Relaxed structures: amorphous Al44Hf31Ga25 oxide

A learned potential made each cell by melting and quenching, and DFT then relaxed it at 0 K.

A cell of the glass, with its volume free (Al17Ga9Hf12O63), relaxed in r2SCAN+rVV10:
101
Lattice="10.4983 0 0 0 10.4983 0 0 0 10.4983" pbc="T T T"
O 6.275 0.552 0.012
O 8.592 4.523 0.148
O 3.655 4.923 0.137
O 1.087 7.899 0.16
Ga 7.758 2.991 0.608
O 9.259 6.97 0.63
Hf 3.065 8.377 0.583
Hf 6.172 9.066 0.648
O 5.973 3.085 0.749
O 10.046 9.78 0.701
Al 5.252 4.696 0.843
Hf 10.176 5.239 1.215
O 4.315 9.854 1.227
Hf 4.71 1.442 1.437
O 1.314 3.981 1.406
O 2.604 1.478 1.579
Al 0.13 8.306 1.707
Hf 9.033 0.656 1.75
O 7.464 10.107 2.078
O 5.449 5.505 2.345
O 6.374 7.966 2.275
O 1.734 9.315 2.308
O 8.213 2.488 2.407
O 3.336 7.351 2.364
O 4.184 3.158 2.544
O 0.536 6.641 2.485
Al 2.398 3.267 2.591
Al 1.745 0.603 2.904
O 8.8 5.173 2.889
Al 5.017 7.113 3.046
O 10.41 0.552 3.193
O 5.464 0.851 3.252
O 9.635 8.607 3.253
Al 3.021 8.81 3.588
O 2.659 4.764 3.671
Al 1.715 6.21 3.749
O 1.679 2.226 3.78
Ga 4.564 4.576 3.772
Hf 6.592 9.483 3.855
O 4.735 8.707 3.96
Hf 8.021 3.602 4.118
Hf 9.133 6.764 4.062
O 2.863 0.006 4.234
O 2.164 7.675 4.637
Al 9.847 9.938 4.577
O 4.774 6.3 4.666
O 7.325 7.621 4.675
Ga 4.411 0.881 4.811
O 6.148 4.266 4.765
O 9.755 3.313 4.918
O 0.299 5.981 4.941
O 8.181 10.398 4.891
Al 0.617 2.293 5.127
O 8.312 5.357 5.547
O 7.356 2.292 5.587
O 0.384 0.59 5.698
O 5.734 10.385 5.672
O 4.222 2.55 5.791
O 10.004 8.494 5.8
Hf 6.362 6.199 5.895
Ga 1.161 7.588 6.154
Al 7.216 0.674 6.324
O 1.308 3.413 6.306
Ga 5.93 3.136 6.5
Hf 10.079 4.711 6.702
O 2.137 9.073 7.009
Al 1.295 0.142 7.128
Ga 2.882 3.002 7.072
O 5.616 4.825 7.312
O 1.055 6.204 7.331
Ga 8.946 8.494 7.345
O 7.465 7.307 7.365
O 4.886 7.427 7.415
O 7.753 9.922 7.517
O 2.564 1.235 7.685
O 6.245 1.704 7.716
O 9.52 3.087 7.717
Al 3.57 8.591 7.952
Ga 6.342 8.692 8.033
O 9.196 5.723 8.214
O 3.101 4.263 8.392
O 4.836 9.797 8.433
O 0.146 0.311 8.509
O 10.289 8.223 8.597
Hf 4.433 5.804 8.821
Al 5.417 0.923 9.017
Ga 10.123 2.072 9.025
Al 0.967 6.841 9.024
O 2.792 7.306 8.962
Al 2.485 1.189 9.543
Hf 8.03 6.306 9.634
O 1.349 2.532 9.693
O 7.271 8.276 9.665
Al 0.449 9.465 9.724
O 4.095 1.729 9.847
O 2.217 9.963 9.81
O 0.824 5.354 9.931
O 6.131 5.47 9.93
Al 2.09 4.141 10.127
O 4.787 7.68 10.346
O 9.013 1.753 10.49

A cell of the glass, with its volume free (Al16Ga10Hf11O61), relaxed in r2SCAN+rVV10:
98
Lattice="10.6822 0 0 0 10.6822 0 0 0 10.6822" pbc="T T T"
Ga 2.144 6.73 0.036
O 9.734 9.809 0.07
O 6.836 1.489 0.22
Hf 7.927 8.669 0.241
O 1.452 8.38 0.347
O 1.336 0.176 0.461
Al 4.947 7.447 0.538
Al 4.997 1.997 0.649
Hf 3.338 10.04 0.603
O 6.718 7.106 0.673
Al 8.661 3.843 0.955
O 9.447 2.311 1.237
Al 0.91 4.668 1.16
O 9.374 7.637 1.192
O 1.233 2.955 1.272
Ga 8.277 0.913 1.459
O 2.349 5.568 1.479
O 9.916 4.904 1.575
O 4.826 5.977 1.57
O 4.793 0.41 1.69
O 7.398 9.925 1.741
O 7.209 4.197 1.806
O 4.029 8.432 1.797
Hf 0.04 9.083 1.823
O 4.6 3.189 1.938
Al 6.52 5.8 2.069
Al 0.182 2.071 2.475
O 10.05 0.414 2.678
Ga 9.596 6.406 2.676
O 0.633 7.185 2.744
O 1.901 9.528 2.711
Al 6.081 0.051 2.849
O 7.185 1.499 2.882
Hf 3.662 5.018 2.921
O 7.747 6.659 3.085
Al 3.185 8.408 3.337
O 1.816 1.625 3.48
Hf 5.837 2.909 3.528
O 5.64 5.176 3.687
O 9.479 8.809 3.712
O 1.622 4.453 3.751
O 3.052 6.765 3.906
O 10.141 2.745 4.046
O 6.103 9.368 4.049
Ga 1.855 10.634 4.21
O 5.226 1.087 4.303
Al 1.239 6.416 4.289
Hf 7.656 8.159 4.364
Ga 9.578 1.012 4.499
Al 2.313 2.972 4.521
O 3.961 3.499 4.463
O 10.039 5.772 4.463
O 3.374 9.633 4.709
O 6.814 3.529 5.223
O 0.283 10.599 5.224
O 1.026 8.016 5.344
Al 10.265 8.965 5.322
Ga 4.995 10.315 5.364
Ga 6.084 5.239 5.49
O 8.188 0.944 5.609
Hf 10.646 4.252 5.617
O 6.79 6.911 5.709
O 1.397 2.729 6.046
O 1.47 5.692 5.981
O 8.739 8.56 6.116
Al 7.674 2.437 6.296
O 8.984 3.53 6.722
Al 1.551 7.251 6.866
O 5.13 4.905 7.023
O 5.397 9.801 7.022
O 3.45 1.674 7.328
O 3.243 7.401 7.357
Al 1.687 1.685 7.495
Hf 7.498 7.704 7.594
O 6.592 2.377 7.705
O 0.152 4.73 7.717
Hf 4.576 3.129 7.935
O 0.715 0.351 8.004
Al 4.222 6.099 8.124
O 0.627 7.995 8.158
Ga 9.12 4.576 8.297
O 8.354 6.166 8.265
O 5.636 7.216 8.255
O 3.178 4.637 8.424
Hf 4.377 8.857 8.421
Al 1.482 4.422 8.758
O 1.416 2.686 8.998
O 7.77 9.008 9.003
O 2.768 9.704 9.246
Hf 0.675 9.595 9.327
Ga 7.016 2.605 9.494
O 5.248 3.178 9.819
O 8.447 3.745 9.824
O 3.784 6.868 9.878
O 0.985 5.326 10.158
O 5.055 9.108 10.321
O 3.569 1.344 10.494
Ga 1.811 1.852 10.589

A cell of the glass, with its volume free (Al17Ga9Hf12O63), relaxed in r2SCAN+rVV10:
101
Lattice="10.663 0 0 0 10.663 0 0 0 10.663" pbc="T T T"
Al 5.655 2.962 0.069
O 9.931 6.359 0.15
Al 9.35 0.044 0.24
Al 7.88 4.601 0.404
O 7.258 6.262 0.402
O 4.091 2.354 0.463
O 5.278 10.299 0.486
Ga 5.33 6.216 0.745
Hf 2.582 3.803 0.814
O 1.181 5.196 1.039
Al 6.97 9.792 1.007
O 2.606 0.315 1.149
O 7.821 0.707 1.083
O 6.972 3.226 1.158
O 8.769 9.092 1.195
O 10.268 1.151 1.344
O 9.166 4.128 1.556
O 4.084 4.803 1.602
Ga 10.28 5.543 1.944
O 0.669 9.525 1.997
Ga 4.288 10.595 1.963
Al 1.17 0.822 2.128
Hf 8.642 2.244 2.208
O 1.769 2.647 2.308
O 6.473 9.214 2.536
Al 9.821 8.749 2.552
O 5.201 6.682 2.671
O 9.679 7.025 2.842
O 3.841 9.211 3.133
O 4.718 1.14 3.307
Al 4.529 5.107 3.281
Hf 1.895 9.041 3.507
O 10.05 2.453 3.787
O 5.727 4.046 3.824
O 0.206 4.972 3.762
O 1.717 7.101 3.76
O 1.675 0.524 3.89
O 7.555 1.974 3.932
Hf 5.738 8.232 3.972
Al 5.847 2.392 4.069
Hf 1.221 3.343 4.109
O 10.284 9.079 4.25
O 3.007 4.769 4.298
Ga 10.61 6.689 4.519
Al 4.205 0.526 4.927
Al 2.572 6.286 5.106
O 6.39 6.573 5.088
O 7.44 9.098 5.071
O 5.045 9.675 5.426
O 4.038 7.176 5.527
O 2.15 9.153 5.498
O 5.14 1.88 5.595
Hf 8.872 2.315 5.605
Al 7.895 5.934 5.626
O 9.197 7.14 5.639
O 8.851 4.455 5.728
Al 9.172 9.084 5.699
O 9.745 0.512 5.84
O 1.3 2.516 5.948
Hf 1.154 0.236 5.999
O 1.139 6.354 6.174
O 3.215 0.552 6.415
Ga 3.696 8.82 6.451
Al 6.732 9.445 6.68
Al 5.624 6.521 6.79
O 7.327 2.119 6.907
O 0.114 9.136 6.917
O 7.17 5.62 7.268
O 8.376 9.472 7.337
O 9.787 2.878 7.459
Ga 0.428 7.439 7.549
O 5.875 8.107 7.489
Hf 4.853 1.539 7.585
O 4.226 5.955 7.776
O 5.927 10.532 7.816
O 3.404 3.027 7.925
Hf 9.07 4.798 7.853
O 0.798 0.787 7.975
Hf 1.128 2.776 8.054
O 3.427 8.567 8.22
Ga 9.813 10.369 8.153
O 9.462 6.812 8.32
Ga 7.827 2.174 8.68
O 0.34 4.601 8.736
Ga 4.157 4.445 8.783
Al 3.247 6.951 9.033
O 3.831 0.388 9.057
O 1.457 7.152 9.067
O 6.022 2.188 9.204
Hf 5.093 9.324 9.28
O 8.987 0.958 9.357
O 8.228 3.93 9.441
O 2.758 5.192 9.811
O 9.954 9.368 9.758
O 1.771 2.429 10.024
Al 0.832 5.763 10.005
Hf 8.697 7.754 10.029
O 5.441 4.614 10.087
O 6.997 8.903 10.066
Al 3.009 1.183 10.327
O 4.453 7.453 10.279

A cell of the glass, with its volume free (Al16Ga10Hf12O63), relaxed in r2SCAN+rVV10:
101
Lattice="10.5877 0 0 0 10.5877 0 0 0 10.5877" pbc="T T T"
Hf 1.14 7.873 0.039
O 5.488 6.053 0.145
O 0.004 9.387 0.104
Ga 9.278 0.056 0.153
Al 5.869 1.997 0.235
Hf 2.774 4.056 0.41
Hf 7.078 4.707 0.393
O 10.16 1.635 0.606
O 2.623 6.097 0.603
O 9.345 4.395 0.706
O 7.278 2.719 1.036
Al 9.673 6.117 0.983
Ga 7.364 8.415 1.046
O 7.997 6.564 1.092
Hf 4.078 7.416 1.096
O 5.467 8.989 1.161
O 2.544 8.777 1.258
O 8.13 10.102 1.462
Al 10.015 3.028 1.652
O 5.34 1.49 1.946
O 0.189 7.07 1.913
O 1.091 3.55 1.977
O 3.731 3.852 2.332
O 6.678 4.787 2.449
Ga 4.946 10.295 2.378
Ga 1.715 9.82 2.709
O 3.22 0.384 2.771
O 7.563 8.184 2.929
O 4.515 6.891 3.013
O 10.585 10.387 2.953
Al 3.896 2.106 3.088
Hf 6.958 2.7 3.099
O 9.1 2.96 3.126
Ga 7.505 6.336 3.226
Al 3.876 5.276 3.449
Hf 8.752 9.821 3.474
Al 1.613 3.867 3.622
O 2.153 5.57 3.584
O 9.148 5.671 3.749
O 1.83 8.304 3.797
O 7.568 0.911 3.852
Hf 0.388 6.696 3.947
O 5.49 9.7 4.043
O 5.298 2.241 4.302
O 2.643 2.613 4.266
Ga 5.221 7.941 4.51
Al 9.147 3.977 4.591
O 9.746 8.27 4.575
O 7.37 3.806 4.832
O 0.343 4.43 4.774
O 6.501 6.69 4.812
O 4.414 4.736 5.006
Hf 6.323 0.527 5.527
Al 2.243 8.271 5.472
O 7.884 9.737 5.547
Ga 6.154 5.049 5.646
O 3.963 8.234 5.833
O 4.278 0.846 5.948
O 1.118 7.01 5.961
Hf 3.809 2.845 6.055
O 9.519 3.033 6.213
Al 9.196 8.792 6.159
O 2.088 9.793 6.27
Al 0.478 3.92 6.517
O 2.047 3.341 6.707
O 7.682 5.397 6.76
Al 3.841 9.941 6.757
O 7.405 1.632 6.885
O 5.559 3.828 7.039
O 10.205 9.981 6.954
O 5.632 9.816 7.231
O 9.139 7.6 7.434
Hf 9.295 1.082 7.647
Hf 7.706 3.587 7.585
O 0.007 5.117 7.716
Ga 0.302 6.914 7.656
Al 1.288 9.937 7.843
O 5.894 7.103 8.028
O 3.95 2.257 8.123
Ga 7.683 6.721 8.146
O 3.124 10.219 8.444
O 0.666 0.925 8.474
O 1.257 8.225 8.559
O 9.347 2.951 8.721
Al 4.855 3.604 8.739
O 3.771 4.989 8.924
Al 4.723 6.409 9.107
Hf 5.659 9.238 9.117
O 8.397 0.329 9.167
O 8.191 5.262 9.229
Al 3.616 1.063 9.326
O 6.562 3.307 9.312
Al 10.025 4.579 9.383
O 4.105 7.98 9.647
O 7.317 8.408 9.759
O 5.259 0.561 9.934
Ga 0.869 1.991 9.918
O 1.04 3.838 9.886
O 10.473 6.342 10.001
O 2.572 1.764 10.563
O 4.61 3.25 10.574

A cell of the glass, with its volume free (Al17Ga9Hf12O63), relaxed in r2SCAN+rVV10:
101
Lattice="10.4868 0 0 0 10.4868 0 0 0 10.4868" pbc="T T T"
Al 0.303 4.747 0.189
O 7.932 2.327 0.263
O 6.651 5.312 0.346
O 8.859 10.089 0.408
Ga 1.487 7.226 0.546
Hf 7.103 7.355 0.534
Hf 7.036 0.534 0.624
Ga 4.363 8.801 0.696
O 9.238 4.446 0.928
O 6.318 9.117 1.003
O 0.119 1.674 1.186
Hf 4.088 2.5 1.281
O 3.744 4.593 1.35
O 0.107 8.186 1.437
O 2.739 8.258 1.421
O 1.311 5.467 1.473
Ga 0.067 10.194 1.519
Al 5.406 5.025 1.602
O 5.195 0.919 1.825
Hf 9.086 2.753 2.053
O 5.571 6.57 2.313
O 7.99 7.471 2.325
O 7.822 1.27 2.48
O 2.395 2.66 2.528
O 5.701 3.562 2.551
O 4.555 9.128 2.706
Ga 2.452 4.573 2.766
Al 9.543 8.049 2.825
O 1.596 10.417 2.761
Al 2.782 9.064 3.057
O 9.401 9.753 3.215
Al 5.063 0.218 3.522
Al 1.405 1.558 3.516
Hf 6.209 7.952 3.502
O 10.219 2.111 3.737
O 8.517 3.929 3.668
Al 8.164 0.307 3.897
O 6.636 9.936 3.963
O 2.632 7.615 4.053
Al 5.209 3.42 4.24
O 3.707 4.326 4.344
O 1.315 4.95 4.3
O 10.158 7.361 4.304
O 4.889 1.703 4.547
Al 1.262 6.671 4.599
O 3.494 10.069 4.612
Al 7.784 5.138 4.714
O 7.413 6.85 4.846
O 2.053 1.985 5.13
Al 9.206 2.805 5.07
O 6.307 4.29 5.303
O 5.241 7.974 5.281
O 8.151 1.341 5.354
Ga 2.404 3.832 5.606
Ga 3.432 8.282 5.78
O 0.221 10.228 5.792
Hf 3.58 0.973 6.125
O 8.7 4.351 6.067
O 1.379 7.568 6.137
Hf 9.985 8.487 6.177
Al 6.643 7.821 6.394
O 8.006 8.987 6.518
O 10.265 2.5 6.558
O 5.408 0.574 7.008
O 3.554 2.877 6.978
O 1.472 4.74 7.015
O 3.491 6.829 7.005
Al 0.204 0.871 7.1
Ga 6.864 4.282 7.115
O 9.883 6.393 7.23
O 3.235 9.654 7.238
Hf 7.453 0.806 7.319
O 6.969 6.355 7.431
Hf 10.133 4.208 7.608
O 7.422 2.668 7.783
O 5.616 8.356 7.829
Hf 1.587 6.692 7.978
O 0.211 8.674 8.135
O 9.305 0.405 8.193
O 1.618 0.91 8.151
O 5.384 4.609 8.155
Al 8.525 6.567 8.315
Al 5.071 9.924 8.376
Hf 4.814 6.528 8.452
O 8.506 4.859 8.783
Hf 3.779 3.548 8.86
Al 2.218 9.708 8.885
O 6.611 0.13 9.146
O 3.117 5.398 9.076
O 0.353 3.409 9.415
O 2.359 7.948 9.366
Al 9.657 9.512 9.376
O 8.409 7.822 9.526
O 0.432 6.15 9.648
O 3.904 10.007 9.739
Ga 1.022 1.677 9.966
O 2.739 2.327 10.219
O 5.206 2.943 10.18
Ga 7.721 3.988 10.181
O 0.855 10.185 10.155
O 5.125 7.308 10.277

A cell of the glass, with its volume free (Al16Ga10Hf11O61), relaxed in r2SCAN+rVV10:
98
Lattice="10.4465 0 0 0 10.4465 0 0 0 10.4465" pbc="T T T"
O 0.367 4.724 0.728
O 5.327 5.585 0.703
O 8.086 6.053 0.829
O 10.1 0.242 0.854
Ga 4.681 7.304 0.982
Al 7.879 7.802 1.015
Hf 0.375 8.75 1.229
Al 7.562 1.927 1.398
O 1.375 2.271 1.39
Al 2.064 3.924 1.352
O 9.157 2.585 1.535
O 6.246 8.265 1.462
Al 5.251 4.099 1.61
O 6.884 3.514 1.692
O 3.744 3.257 1.909
Hf 9.158 4.686 1.93
O 8.917 8.706 2.135
O 4.335 9.864 2.309
O 7.184 0.549 2.432
Al 0.045 2.036 2.535
O 3.628 7.158 2.514
Al 5.983 9.657 2.58
O 10.184 6.522 2.718
O 1.553 8.92 2.765
O 2.143 4.883 2.856
O 5.226 4.752 3.327
Al 3.348 8.845 3.299
O 10.301 3.59 3.43
O 10.414 0.611 3.579
Ga 1.241 6.207 3.73
Hf 8.573 10.101 3.729
Ga 3.389 3.802 3.772
O 8.203 5.342 3.804
O 6.918 8.94 3.974
Ga 4.414 6.354 4.056
Al 6.678 4.419 4.401
O 7.807 2.973 4.5
Ga 9.191 6.864 4.523
O 2.884 10.112 4.515
O 4.506 8.083 4.643
O 9.701 8.658 4.675
O 2.811 2.439 4.826
Hf 1.001 9.669 4.823
O 5.496 0.801 4.937
Al 9.444 3.969 4.938
O 1.791 7.609 4.932
Al 3.804 0.975 5.132
O 3.316 5.239 5.133
O 0.123 5.706 5.259
O 6.105 6.02 5.343
Ga 6.206 8.051 5.397
O 8.357 0.521 5.541
O 5.639 3.559 5.68
Hf 6.803 1.85 5.938
O 8.086 7.294 6.131
O 0.08 3.24 6.2
O 0.581 0.558 6.318
O 8.446 4.519 6.353
Ga 4.544 4.832 6.638
Hf 1.794 6.553 6.73
O 3.279 0.962 6.808
Hf 1.76 2.356 6.833
Al 7.328 5.75 6.766
Al 9.358 0.669 7.121
O 6.055 8.393 7.177
O 3.732 6.505 7.322
O 3.262 3.728 7.492
O 8.284 2.14 7.571
O 6.008 5.175 7.82
O 1.56 8.131 7.766
O 5.778 1.45 7.885
O 8.294 9.914 7.922
Hf 9.59 4.023 7.996
Al 4.21 0.64 8.245
O 0.706 5.457 8.21
Hf 7.854 8.04 8.177
O 8.365 6.019 8.363
Ga 4.742 7.748 8.371
O 0.829 2.8 8.622
O 3.876 9.422 8.595
O 10.225 0.601 8.771
Al 6.969 2.306 8.959
Ga 3.758 3.424 9.268
Al 2.359 8.514 9.338
O 3.187 1.625 9.389
O 8.121 3.708 9.442
O 6.361 7.352 9.424
Hf 6.794 5.268 9.735
O 5.564 3.4 9.776
Ga 8.843 10.417 9.829
Al 1.218 5.66 9.917
O 3.647 7.393 9.932
Hf 1.183 1.219 10.079
O 8.719 8.532 10.062
O 7.426 1.148 10.242
O 2.658 4.577 10.231
O 1.102 7.354 10.37
O 1.79 9.783 10.392
